Relaxed crystal structures

PtGaAl (F-43m), relaxed in r2SCAN:
{"group": "F-43m", "cell": {"a": 5.914}, "sites": [["Pt", "4a", 0, 0, 0], ["Al", "4c", 0.25, 0.25, 0.25], ["Ga", "4d", 0.75, 0.75, 0.75]]}

PtGaAl (F-43m), relaxed in PBEsol:
{"group": "F-43m", "cell": {"a": 5.903}, "sites": [["Pt", "4a", 0, 0, 0], ["Al", "4c", 0.25, 0.25, 0.25], ["Ga", "4d", 0.75, 0.75, 0.75]]}

ThGaAl (P63/mmc), relaxed in r2SCAN:
{"group": "P6_3/mmc", "cell": {"a": 4.29, "c": 8.559}, "sites": [["Th", "2a", 0, 0, 0], ["Al", "2d", "1/3", "2/3", 0.75], ["Ga", "2c", "1/3", "2/3", 0.25]]}

PdGaAl (F-43m), relaxed in r2SCAN:
{"group": "F-43m", "cell": {"a": 5.902}, "sites": [["Pd", "4a", 0, 0, 0], ["Al", "4c", 0.25, 0.25, 0.25], ["Ga", "4d", 0.75, 0.75, 0.75]]}

PtGaAl (P4/nmm), relaxed in r2SCAN:
{"group": "P4/nmm", "origin": 2, "cell": {"a": 4.185, "c": 5.911}, "sites": [["Al", "2a", 0.75, 0.25, 0], ["Ga", "2b", 0.75, 0.25, 0.5], ["Pt", "2c", 0.25, 0.25, 0.2431]]}

PtGaAl (R-3m), relaxed in r2SCAN:
{"group": "R-3m", "cell": {"a": 4.179, "c": 20.533}, "sites": [["Pt", "6c", 0, 0, 0.2485], ["Al", "6c", 0, 0, 0.1254], ["Ga", "6c", 0, 0, 0.375]]}

PtGaAl (P4/mbm), relaxed in r2SCAN:
{"group": "P4/mbm", "cell": {"a": 6.137, "c": 5.401}, "sites": [["Pt", "4e", 0, 0, 0.2525], ["Al", "4g", 0.2502, 0.7502, 0], ["Ga", "4h", 0.3595, 0.8595, 0.5]]}

PtAl2 (I4/mcm), relaxed in r2SCAN:
{"group": "I4/mcm", "cell": {"a": 6.038, "c": 5.281}, "sites": [["Pt", "4a", 0, 0, 0.25], ["Al", "8h", 0.1607, 0.6607, 0]]}

PtGaAl (Cmce), relaxed in r2SCAN:
{"group": "Cmce", "cell": {"a": 11.94, "b": 5.806, "c": 5.809}, "sites": [["Pt", "8d", 0.1246, 0, 0], ["Al", "8e", 0.25, 0.2513, 0.25], ["Ga", "8f", 0, 0.3337, 0.166]]}
